Relaxed surfaces of ScMo2C2H (Immm)

Miller indices refer to the conventional cell with roughly a = 3.0 Å, b = 9.3 Å, c = 4.3 Å. A slab's termination, or an adsorbate's site, needn't be the most stable one. Unless it was free, the lattice is the bulk crystal's, which may come from another functional.

A (010) slab (12 C, 6 H, 12 Mo and 6 Sc atoms), relaxed in PBEsol with the first 16 atoms held:
36
Lattice="4.244 0 0 0 6.1903 0 0 0 29.1994" pbc="T T F"
Sc 0 0 12.216
H 2.122 0 12.216
Sc 0 3.095 12.216
H 2.122 3.095 12.216
C 0 1.548 13.82
C 0 4.643 13.82
Mo 2.122 1.548 13.965
Mo 2.122 4.643 13.965
Mo 0 0 15.234
Mo 0 3.095 15.234
C 2.122 0 15.38
C 2.122 3.095 15.38
H 0 1.548 16.983
Sc 2.122 1.548 16.983
H 0 4.643 16.983
Sc 2.122 4.643 16.983
Sc 2.122 1.547 7.584
H 0 1.547 7.789
C 2.122 3.132 8.963
C 2.122 6.153 8.965
Mo 0 0.045 9.251
Mo 0 3.051 9.252
Mo 2.122 4.643 10.38
Mo 2.122 1.548 10.53
C 0 1.548 10.631
C 0 4.643 10.607
C 2.122 0 18.568
C 2.122 3.095 18.593
Mo 0 0 18.669
Mo 0 3.095 18.82
Mo 2.122 1.503 19.948
Mo 2.122 4.687 19.948
C 0 1.585 20.234
C 0 4.606 20.236
H 2.122 0.001 21.41
Sc 0 0.001 21.616

A (010) slab (6 C, 3 H, 6 Mo and 3 Sc atoms), relaxed in PBEsol with the first 6 atoms held:
18
Lattice="3.0951 0 0 0 4.244 0 0 0 27.5963" pbc="T T F"
Sc 0 0 12.216
H 0 2.122 12.216
C 1.548 0 13.82
Mo 1.548 2.122 13.965
Mo 0 0 15.234
C 0 2.122 15.38
Sc 1.548 2.122 7.501
H 1.548 0 7.869
C 0 2.122 8.993
Mo 0 0 9.187
Mo 1.548 2.122 10.431
C 1.548 0 10.625
H 1.548 0 16.696
Sc 1.548 2.122 16.996
C 0 2.122 18.617
Mo 0 0 18.872
Mo 1.548 2.122 19.959
C 1.548 0 20.252

A (130) slab (10 C, 5 H, 10 Mo and 5 Sc atoms), relaxed in PBEsol with the first 6 atoms held:
30
Lattice="4.244 0 0 -2.122 6.6539 0 0 0 23.9923" pbc="T T F"
Mo 0 4.321 11.884
Sc 0 0 11.996
H 2.122 0 11.996
C 0 2.228 12.006
C 2.122 4.426 11.986
Mo 2.122 2.333 12.108
H 2.122 4.747 7.315
C 0 2.092 7.422
Sc 0 4.349 7.515
C 0 6.583 7.514
Mo 0 0.024 7.743
Mo 2.122 1.937 7.663
H 2.122 2.43 9.449
Mo 0 6.469 9.687
Sc 0 2.171 9.766
C 0 4.395 9.761
C 2.122 6.594 9.769
Mo 2.122 4.484 9.907
Mo 0 2.17 14.086
C 0 0.06 14.223
C 2.122 2.259 14.232
Sc 2.122 4.483 14.227
Mo 2.122 0.185 14.305
H 0 4.223 14.544
Mo 2.122 6.63 16.249
Mo 0 4.717 16.329
C 2.122 0.071 16.479
Sc 2.122 2.304 16.478
C 2.122 4.562 16.57
H 0 1.907 16.677

A (150) slab (28 C, 14 H, 28 Mo and 14 Sc atoms), relaxed in PBEsol with the first 32 atoms held:
84
Lattice="4.244 0 0 0 18.1762 0 0 0 26.2632" pbc="T T F"
C 0 2.158 11.25
C 2.122 11.247 11.25
Mo 2.122 2.235 11.374
Mo 0 11.323 11.374
Mo 0 4.218 11.642
Mo 2.122 13.306 11.642
C 2.122 4.294 11.767
C 0 13.383 11.767
H 0 6.453 12.32
Sc 2.122 6.453 12.32
Sc 0 15.541 12.32
H 2.122 15.541 12.32
C 2.122 8.611 12.873
C 0 17.699 12.873
Mo 0 8.688 12.997
Mo 2.122 17.776 12.997
Mo 0 1.583 13.266
Mo 2.122 10.671 13.266
C 2.122 1.659 13.39
C 0 10.747 13.39
H 0 3.818 13.943
Sc 2.122 3.818 13.943
Sc 0 12.906 13.943
H 2.122 12.906 13.943
C 2.122 5.976 14.497
C 0 15.064 14.497
Mo 0 6.052 14.621
Mo 2.122 15.141 14.621
Mo 2.122 8.035 14.889
Mo 0 17.123 14.889
C 0 8.112 15.013
C 2.122 17.2 15.013
H 0 15.071 7.071
Sc 2.122 14.571 7.464
C 0 7.482 7.95
C 2.122 16.6 7.977
Mo 2.122 7.609 8.203
Mo 0 16.614 8.199
C 0 0.498 8.421
C 2.122 9.549 8.416
Mo 2.122 0.321 8.646
Mo 0 9.46 8.631
H 0 11.382 8.621
Sc 0 2.626 9.059
Sc 2.122 11.661 9.054
H 2.122 2.8 9.173
C 0 4.748 9.503
C 2.122 13.844 9.537
Mo 2.122 4.83 9.811
Mo 0 13.974 9.794
Mo 0 6.761 9.913
Mo 2.122 15.923 10.036
C 2.122 6.915 10.119
C 0 16.019 10.147
H 2.122 0.303 10.494
H 0 9.378 10.486
Sc 0 0.007 10.706
Sc 2.122 9.073 10.702
Sc 2.122 1.175 15.557
Sc 0 10.286 15.562
H 0 0.879 15.769
H 2.122 9.98 15.777
C 2.122 3.339 16.116
C 0 12.443 16.144
Mo 0 3.435 16.227
Mo 2.122 12.597 16.35
Mo 2.122 5.385 16.469
Mo 0 14.529 16.453
C 0 5.515 16.726
C 2.122 14.611 16.76
H 0 16.559 17.09
Sc 0 7.698 17.21
Sc 2.122 16.733 17.204
Mo 0 0.861 17.617
H 2.122 7.977 17.643
Mo 2.122 9.898 17.632
C 2.122 0.684 17.842
C 0 9.81 17.847
Mo 2.122 2.745 18.064
Mo 0 11.75 18.06
C 0 2.759 18.286
C 2.122 11.876 18.313
Sc 0 4.788 18.799
H 2.122 4.287 19.192

A (011) slab (8 C, 4 H, 8 Mo and 4 Sc atoms), relaxed in PBEsol with the first 10 atoms held:
24
Lattice="3.0951 0 0 1.5476 5.2175 0 0 0 29.6972" pbc="T T F"
C 1.548 3.191 11.902
Sc 3.095 1.726 12.554
C 1.548 0.262 13.206
Mo 1.548 4.187 13.782
H 3.095 2.589 14.493
Mo 1.548 0.991 15.204
C 1.548 4.917 15.78
Sc 3.095 3.452 16.431
C 1.548 1.988 17.083
Mo 3.095 0.696 17.659
Mo 3.095 2.772 7.628
C 1.548 1.525 7.855
Sc 3.095 0.074 8.638
C 3.095 3.792 9.332
Mo 1.548 2.443 9.93
H 3.095 1.016 10.566
Mo 3.095 4.479 11.301
H 3.095 4.168 18.428
Mo 1.548 2.731 19.059
C 3.095 1.377 19.629
Sc 3.095 5.112 20.401
C 1.548 3.658 21.095
Mo 3.095 2.374 21.351
H 1.548 1.314 22.102
